Relaxed structures from a DFT study of interstitial Fe at the 90° Shockley partial in Si (Fd-3m)

They can include metastable forms and reference structures, such as a clean host or a free molecule. Learned potentials proposed many of the starting structures, and made any amorphous part.

The defect in the dipole's cell (FeSi576, charge +1, net moment 3 μB), relaxed in r2SCAN:
577
Lattice="18.8433 -18.9121 -0.0004 21.0148 18.9121 -0.0003 0 0 15.3992" pbc="T T T"
Si 16.527 -15.386 0.046
Si 16.422 -13.021 0.028
Si 23.079 -12.992 0.042
Si 18.646 -12.225 0.026
Si 25.251 -12.156 0.04
Si 11.919 -9.86 0.023
Si 7.474 -6.651 0.048
Si 9.706 -5.788 0.043
Si 32.914 6.645 0.048
Si 26.247 9.065 0.006
Si 15.2 9.814 0.003
Si 21.785 9.844 0.001
Si 28.486 9.864 0.035
Si 21.76 12.203 0.033
Si 17.353 12.959 0.045
Si 23.972 12.996 0.041
Si 21.005 -16.156 0.085
Si 9.699 -3.372 0.063
Si 31.779 -2.874 0.148
Si 5.072 -2.748 0.098
Si 37.817 -0.424 0.058
Si 35.449 0.334 0.067
Si 35.303 2.723 0.08
Si 8.644 2.899 0.127
Si 30.607 3.437 0.146
Si 4.337 3.568 0.093
Si 30.665 5.835 0.073
Si 15.177 12.142 0.062
Si 17.279 15.305 0.112
Si 23.878 15.354 0.076
Si 19.431 16.15 0.065
Si 4.741 -0.393 0.247
Si 2.483 0.401 0.166
Si 9.092 0.621 0.525
Si 31.162 -0.634 0.597
Si 11.36 0.629 1.424
Si 28.943 -0.647 1.549
Si 15.741 -0.4 1.7
Si 19.891 -3.55 1.845
Si 26.397 -3.614 1.85
Si 13.15 -3.477 1.824
Si 28.603 -2.936 1.844
Si 15.45 -2.746 1.826
Si 22.124 -2.743 1.848
Si 22.351 -0.39 1.812
Si 18.002 0.388 1.771
Si 24.581 0.42 1.801
Si 18.276 2.737 1.829
Si 11.77 2.911 1.787
Si 20.511 3.542 1.847
Si 13.984 3.595 1.81
Si 21.934 -9.856 1.921
Si 15.286 -9.849 1.922
Si 28.516 -9.795 1.879
Si 17.518 -9.065 1.915
Si 24.13 -9.05 1.917
Si 30.733 -6.789 1.885
Si 17.554 -6.701 1.879
Si 24.148 -6.709 1.885
Si 13.085 -5.859 1.877
Si 19.787 -5.909 1.878
Si 26.352 -5.945 1.871
Si 24.92 2.762 1.87
Si 27.203 3.525 1.903
Si 14.046 5.934 1.853
Si 20.624 5.9 1.879
Si 27.305 5.894 1.917
Si 16.255 6.691 1.878
Si 22.854 6.698 1.892
Si 9.682 6.801 1.868
Si 16.282 9.033 1.922
Si 22.896 9.06 1.922
Si 11.9 9.808 1.882
Si 18.479 9.833 1.923
Si 25.125 9.851 1.935
Si 17.665 -16.162 1.984
Si 19.869 -15.363 1.993
Si 13.075 -13.024 1.968
Si 19.767 -13.007 1.958
Si 15.304 -12.222 1.952
Si 21.968 -12.209 1.958
Si 10.808 -9.03 1.954
Si 10.828 -6.624 1.955
Si 32.912 -5.986 1.978
Si 6.321 -5.884 1.977
Si 6.252 -3.513 2.008
Si 34.98 -2.774 2.011
Si 8.472 -2.648 2.022
Si 1.358 -0.409 2.045
Si 38.924 0.384 2
Si 31.916 2.674 2.04
Si 5.438 2.769 2.026
Si 34.145 3.515 2.002
Si 7.565 3.663 2.038
Si 7.504 5.994 1.971
Si 29.563 6.656 1.989
Si 29.596 9.052 1.969
Si 18.451 12.183 1.963
Si 25.11 12.22 1.961
Si 20.64 12.999 1.957
Si 20.541 15.358 1.994
Si 22.735 16.151 2.001
Si 32.851 -3.652 2.057
Si 34.541 -0.433 2.12
Si 5.815 0.424 2.189
Si 8.092 -0.311 2.383
Si 32.271 0.336 2.384
Si 12.375 -0.305 3.42
Si 28.002 0.317 3.526
Si 14.667 0.403 3.601
Si 12.028 -2.648 3.74
Si 19.059 -0.406 3.716
Si 25.716 -0.4 3.66
Si 21.303 0.406 3.741
Si 14.988 2.748 3.729
Si 10.77 3.761 3.738
Si 18.632 -9.848 3.845
Si 25.22 -9.826 3.847
Si 14.165 -9.054 3.844
Si 20.847 -9.054 3.842
Si 27.418 -9.051 3.808
Si 14.196 -6.672 3.807
Si 20.879 -6.696 3.809
Si 27.421 -6.732 3.799
Si 29.641 -6.054 3.802
Si 16.451 -5.908 3.8
Si 23.093 -5.893 3.807
Si 29.643 -3.75 3.784
Si 16.549 -3.545 3.76
Si 23.191 -3.537 3.777
Si 18.809 -2.758 3.768
Si 25.41 -2.746 3.767
Si 28.369 2.664 3.781
Si 21.584 2.755 3.778
Si 17.212 3.53 3.758
Si 23.837 3.557 3.797
Si 17.318 5.884 3.798
Si 23.953 5.917 3.82
Si 10.774 6.066 3.781
Si 12.993 6.741 3.784
Si 19.533 6.686 3.807
Si 26.202 6.697 3.841
Si 19.573 9.042 3.841
Si 12.998 9.061 3.809
Si 15.196 9.831 3.845
Si 21.784 9.847 3.847
Si 20.997 -16.156 3.923
Si 16.542 -15.356 3.908
Si 16.447 -12.996 3.881
Si 23.075 -12.994 3.889
Si 18.663 -12.208 3.879
Si 25.249 -12.159 3.888
Si 11.925 -9.851 3.877
Si 7.475 -6.647 3.9
Si 9.708 -5.788 3.893
Si 9.701 -3.372 3.912
Si 5.074 -2.745 3.94
Si 35.342 2.753 3.925
Si 30.703 3.386 3.943
Si 4.332 3.566 3.936
Si 30.702 5.803 3.908
Si 32.937 6.661 3.893
Si 26.246 9.072 3.862
Si 28.486 9.87 3.892
Si 15.169 12.166 3.894
Si 21.76 12.207 3.875
Si 17.344 12.991 3.88
Si 23.972 13 3.886
Si 17.249 15.344 3.923
Si 23.881 15.36 3.918
Si 19.423 16.155 3.922
Si 31.771 -2.879 3.997
Si 37.926 -0.403 3.971
Si 2.464 0.398 3.974
Si 35.662 0.395 3.998
Si 8.644 2.9 3.976
Si 4.729 -0.391 4.071
Si 31.315 -0.602 4.415
Si 9.096 0.623 4.372
Si 11.36 0.63 5.274
Si 29.06 -0.611 5.357
Si 15.735 -0.4 5.557
Si 22.409 -0.39 5.646
Si 17.994 0.389 5.634
Si 24.672 0.405 5.612
Si 11.77 2.913 5.638
Si 28.518 -9.794 5.731
Si 30.739 -6.783 5.737
Si 17.559 -6.694 5.731
Si 24.165 -6.693 5.736
Si 13.085 -5.857 5.728
Si 19.793 -5.904 5.731
Si 26.371 -5.923 5.721
Si 26.434 -3.585 5.695
Si 13.148 -3.476 5.676
Si 19.9 -3.545 5.698
Si 28.649 -2.896 5.687
Si 15.448 -2.746 5.678
Si 22.136 -2.739 5.701
Si 18.27 2.737 5.684
Si 24.961 2.752 5.703
Si 20.503 3.543 5.702
Si 27.261 3.492 5.714
Si 13.983 3.599 5.663
Si 14.045 5.939 5.707
Si 20.621 5.899 5.73
Si 27.327 5.872 5.75
Si 16.253 6.697 5.724
Si 22.848 6.703 5.744
Si 9.681 6.802 5.719
Si 11.902 9.813 5.734
Si 17.698 -16.143 5.835
Si 19.894 -15.347 5.844
Si 13.088 -13.015 5.818
Si 19.786 -12.993 5.809
Si 15.316 -12.211 5.803
Si 21.983 -12.197 5.809
Si 15.293 -9.84 5.773
Si 21.946 -9.844 5.772
Si 17.525 -9.057 5.767
Si 10.811 -9.025 5.805
Si 24.142 -9.036 5.768
Si 10.828 -6.62 5.807
Si 32.92 -5.982 5.827
Si 6.318 -5.876 5.825
Si 34.175 3.527 5.844
Si 7.502 5.995 5.82
Si 29.587 6.635 5.822
Si 16.281 9.039 5.761
Si 29.605 9.04 5.813
Si 22.894 9.065 5.77
Si 18.479 9.84 5.764
Si 25.122 9.858 5.785
Si 18.453 12.193 5.792
Si 25.108 12.226 5.809
Si 20.648 12.994 5.802
Si 20.555 15.349 5.83
Si 22.747 16.15 5.846
Si 32.866 -3.649 5.9
Si 6.251 -3.506 5.855
Si 35 -2.769 5.857
Si 8.472 -2.647 5.87
Si 1.437 -0.401 5.904
Si 39.055 0.413 5.86
Si 31.958 2.654 5.89
Si 5.434 2.77 5.871
Si 7.562 3.664 5.886
Si 34.63 -0.421 5.962
Si 5.806 0.423 6.023
Si 8.086 -0.309 6.223
Si 32.356 0.318 6.269
Si 12.367 -0.305 7.272
Si 28.078 0.326 7.365
Si 25.777 -0.392 7.505
Si 14.657 0.403 7.452
Si 27.434 -6.718 7.65
Si 29.667 -3.728 7.636
Si 16.552 -3.542 7.61
Si 23.215 -3.526 7.627
Si 18.815 -2.755 7.618
Si 25.441 -2.734 7.616
Si 12.024 -2.648 7.591
Si 19.085 -0.405 7.561
Si 21.345 0.402 7.578
Si 14.986 2.746 7.58
Si 28.398 2.671 7.628
Si 21.597 2.754 7.619
Si 17.207 3.534 7.609
Si 23.854 3.548 7.627
Si 10.766 3.763 7.588
Si 17.315 5.89 7.646
Si 10.773 6.069 7.633
Si 12.99 6.751 7.638
Si 16.464 -12.983 7.73
Si 23.083 -12.986 7.741
Si 18.677 -12.197 7.729
Si 25.255 -12.151 7.741
Si 11.929 -9.847 7.728
Si 18.643 -9.838 7.696
Si 25.228 -9.817 7.698
Si 14.169 -9.049 7.695
Si 20.858 -9.045 7.693
Si 27.425 -9.039 7.659
Si 14.199 -6.668 7.658
Si 20.891 -6.687 7.66
Si 7.473 -6.645 7.744
Si 29.653 -6.035 7.654
Si 16.454 -5.904 7.651
Si 23.108 -5.882 7.658
Si 9.705 -5.785 7.742
Si 23.959 5.912 7.66
Si 19.531 6.687 7.654
Si 26.209 6.688 7.671
Si 32.948 6.667 7.74
Si 19.574 9.041 7.681
Si 12.996 9.075 7.665
Si 26.248 9.067 7.703
Si 15.201 9.826 7.692
Si 21.785 9.846 7.697
Si 28.485 9.872 7.728
Si 15.186 12.157 7.733
Si 21.764 12.204 7.722
Si 17.362 12.979 7.722
Si 23.975 12.999 7.737
Si 17.285 15.329 7.75
Si 21.014 -16.149 7.776
Si 16.57 -15.341 7.758
Si 9.696 -3.37 7.763
Si 5.078 -2.744 7.791
Si 38.03 -0.4 7.789
Si 2.516 0.409 7.834
Si 35.809 0.421 7.77
Si 35.378 2.764 7.761
Si 8.639 2.902 7.826
Si 30.736 3.383 7.783
Si 4.344 3.574 7.789
Si 30.717 5.802 7.754
Si 23.886 15.357 7.766
Si 19.454 16.15 7.757
Si 31.807 -2.889 7.855
Si 4.76 -0.388 7.929
Si 9.081 0.622 8.223
Si 31.403 -0.615 8.317
Si 11.349 0.628 9.124
Si 29.134 -0.584 9.222
Si 15.737 -0.399 9.4
Si 26.463 -3.567 9.55
Si 13.147 -3.476 9.525
Si 19.908 -3.541 9.546
Si 28.681 -2.857 9.54
Si 15.447 -2.745 9.527
Si 22.148 -2.734 9.548
Si 22.439 -0.388 9.497
Si 17.999 0.39 9.47
Si 24.716 0.404 9.462
Si 18.276 2.739 9.528
Si 24.959 2.755 9.544
Si 11.765 2.909 9.487
Si 20.511 3.545 9.545
Si 27.246 3.503 9.54
Si 13.98 3.594 9.511
Si 15.298 -9.834 9.623
Si 21.953 -9.837 9.624
Si 28.523 -9.781 9.583
Si 17.53 -9.052 9.616
Si 24.15 -9.026 9.62
Si 17.563 -6.69 9.581
Si 24.179 -6.682 9.588
Si 30.745 -6.746 9.6
Si 13.084 -5.857 9.578
Si 19.798 -5.9 9.579
Si 26.388 -5.905 9.573
Si 14.045 5.933 9.553
Si 20.623 5.903 9.577
Si 27.32 5.879 9.59
Si 16.252 6.696 9.575
Si 22.854 6.699 9.588
Si 29.573 6.657 9.645
Si 9.684 6.811 9.571
Si 16.281 9.039 9.613
Si 22.896 9.061 9.619
Si 11.901 9.84 9.592
Si 18.485 9.825 9.609
Si 25.125 9.851 9.631
Si 18.466 12.17 9.631
Si 17.716 -16.145 9.682
Si 19.906 -15.343 9.697
Si 13.105 -13.007 9.664
Si 19.789 -12.989 9.662
Si 15.328 -12.202 9.651
Si 21.987 -12.191 9.662
Si 10.809 -9.023 9.651
Si 10.826 -6.619 9.656
Si 32.947 -6.001 9.671
Si 6.318 -5.881 9.676
Si 32.926 -3.677 9.736
Si 6.248 -3.51 9.709
Si 35.052 -2.783 9.675
Si 8.468 -2.647 9.723
Si 34.819 -0.414 9.688
Si 39.107 0.415 9.7
Si 31.999 2.673 9.736
Si 5.437 2.773 9.727
Si 34.208 3.536 9.687
Si 7.565 3.668 9.74
Si 7.507 6.002 9.673
Si 29.599 9.054 9.651
Si 25.108 12.221 9.66
Si 20.655 12.987 9.651
Si 20.567 15.341 9.675
Si 22.756 16.148 9.696
Si 1.472 -0.4 9.75
Si 5.805 0.425 9.893
Si 32.618 0.372 10.03
Si 8.084 -0.309 10.085
Si 12.368 -0.305 11.119
Si 28.148 0.347 11.243
Si 14.662 0.403 11.298
Si 12.024 -2.648 11.441
Si 19.076 -0.405 11.399
Si 25.818 -0.393 11.369
Si 21.331 0.404 11.409
Si 14.988 2.747 11.427
Si 10.767 3.76 11.438
Si 18.638 -9.844 11.547
Si 25.245 -9.795 11.548
Si 14.164 -9.054 11.543
Si 20.854 -9.047 11.543
Si 27.445 -9.002 11.51
Si 14.196 -6.672 11.508
Si 20.89 -6.689 11.509
Si 27.472 -6.666 11.504
Si 16.45 -5.908 11.499
Si 23.107 -5.88 11.506
Si 29.691 -5.924 11.517
Si 29.736 -3.573 11.514
Si 16.55 -3.544 11.458
Si 23.219 -3.524 11.476
Si 18.811 -2.756 11.462
Si 25.45 -2.73 11.467
Si 28.364 2.702 11.46
Si 21.597 2.755 11.466
Si 17.211 3.533 11.455
Si 23.855 3.549 11.474
Si 17.318 5.889 11.495
Si 23.959 5.911 11.509
Si 10.774 6.065 11.481
Si 12.993 6.741 11.482
Si 19.533 6.689 11.506
Si 26.21 6.685 11.521
Si 19.573 9.045 11.538
Si 13 9.062 11.506
Si 15.202 9.823 11.547
Si 21.786 9.844 11.548
Si 21.012 -16.149 11.633
Si 16.582 -15.353 11.607
Si 16.453 -12.996 11.581
Si 23.089 -12.98 11.593
Si 18.669 -12.203 11.583
Si 25.263 -12.137 11.591
Si 11.925 -9.847 11.575
Si 7.473 -6.649 11.597
Si 9.704 -5.787 11.593
Si 9.696 -3.371 11.613
Si 5.073 -2.746 11.647
Si 38.101 -0.414 11.625
Si 35.903 0.384 11.57
Si 35.399 2.724 11.598
Si 30.667 3.443 11.559
Si 4.344 3.577 11.643
Si 30.69 5.842 11.574
Si 32.929 6.664 11.571
Si 26.248 9.064 11.553
Si 28.486 9.866 11.58
Si 15.184 12.154 11.598
Si 21.762 12.202 11.578
Si 17.375 12.94 11.559
Si 23.973 12.997 11.59
Si 17.308 15.276 11.571
Si 23.88 15.357 11.624
Si 19.465 16.132 11.607
Si 31.951 -2.852 11.699
Si 2.484 0.404 11.715
Si 8.642 2.9 11.677
Si 4.74 -0.391 11.796
Si 9.087 0.621 12.077
Si 32.476 -0.587 12.189
Si 11.356 0.628 12.974
Si 15.739 -0.399 13.248
Si 34.719 -0.677 13.259
Si 22.403 -0.391 13.326
Si 28.899 -0.437 13.312
Si 18 0.39 13.317
Si 24.664 0.405 13.287
Si 11.77 2.91 13.337
Si 28.518 -9.794 13.428
Si 30.736 -6.781 13.431
Si 17.547 -6.711 13.429
Si 24.179 -6.675 13.435
Si 13.083 -5.858 13.427
Si 19.783 -5.914 13.426
Si 26.39 -5.888 13.424
Si 19.895 -3.552 13.391
Si 13.148 -3.476 13.374
Si 26.473 -3.541 13.406
Si 28.694 -2.795 13.437
Si 15.448 -2.745 13.375
Si 22.132 -2.742 13.39
Si 18.276 2.738 13.377
Si 24.951 2.752 13.397
Si 20.511 3.544 13.393
Si 27.243 3.5 13.409
Si 13.984 3.594 13.36
Si 14.047 5.934 13.402
Si 20.624 5.902 13.427
Si 27.317 5.877 13.447
Si 16.255 6.694 13.426
Si 22.854 6.699 13.438
Si 9.681 6.802 13.417
Si 11.898 9.813 13.426
Si 17.7 -16.157 13.539
Si 19.784 -12.996 13.512
Si 15.27 -12.266 13.498
Si 21.983 -12.194 13.511
Si 15.266 -9.876 13.471
Si 21.951 -9.839 13.471
Si 17.505 -9.081 13.465
Si 10.807 -9.027 13.502
Si 24.15 -9.023 13.468
Si 10.825 -6.621 13.506
Si 32.926 -6.027 13.545
Si 6.318 -5.883 13.527
Si 35.077 -2.956 13.533
Si 34.15 3.431 13.501
Si 34.027 5.838 13.508
Si 7.504 5.996 13.521
Si 29.573 6.643 13.51
Si 16.282 9.036 13.467
Si 29.599 9.044 13.507
Si 22.895 9.061 13.471
Si 18.481 9.835 13.47
Si 25.125 9.851 13.482
Si 18.454 12.186 13.504
Si 25.108 12.22 13.511
Si 20.649 12.986 13.51
Si 20.552 15.34 13.541
Si 19.895 -15.351 13.552
Si 32.893 -3.705 13.634
Si 6.248 -3.511 13.561
Si 8.469 -2.648 13.574
Si 1.418 -0.407 13.64
Si 39.021 0.397 13.607
Si 31.628 2.673 13.586
Si 5.436 2.77 13.578
Si 7.564 3.664 13.589
Si 22.743 16.146 13.556
Si 5.805 0.423 13.746
Si 31.08 0.336 13.831
Si 8.085 -0.31 13.935
Fe 33.49 1.181 13.982
Si 12.373 -0.306 14.969
Si 14.665 0.402 15.148
Si 19.075 -0.406 15.249
Si 27.808 0.375 15.206
Si 27.423 -6.727 15.348
Si 29.643 -6.053 15.35
Si 16.448 -5.911 15.348
Si 29.656 -3.748 15.349
Si 16.549 -3.546 15.306
Si 23.185 -3.543 15.322
Si 18.81 -2.758 15.312
Si 25.402 -2.749 15.319
Si 12.027 -2.648 15.29
Si 25.593 -0.396 15.265
Si 21.328 0.403 15.262
Si 14.99 2.746 15.277
Si 21.594 2.754 15.317
Si 17.213 3.532 15.306
Si 23.85 3.55 15.328
Si 10.769 3.76 15.287
Si 17.319 5.888 15.347
Si 10.774 6.066 15.33
Si 12.992 6.742 15.331
Si 18.623 -9.861 15.393
Si 25.223 -9.823 15.396
Si 14.159 -9.062 15.393
Si 20.841 -9.062 15.389
Si 27.42 -9.047 15.356
Si 14.194 -6.677 15.355
Si 20.874 -6.703 15.356
Si 23.089 -5.897 15.354
Si 28.286 2.701 15.383
Si 23.958 5.912 15.361
Si 19.534 6.688 15.357
Si 26.208 6.687 15.378
Si 19.572 9.045 15.391
Si 12.996 9.063 15.354
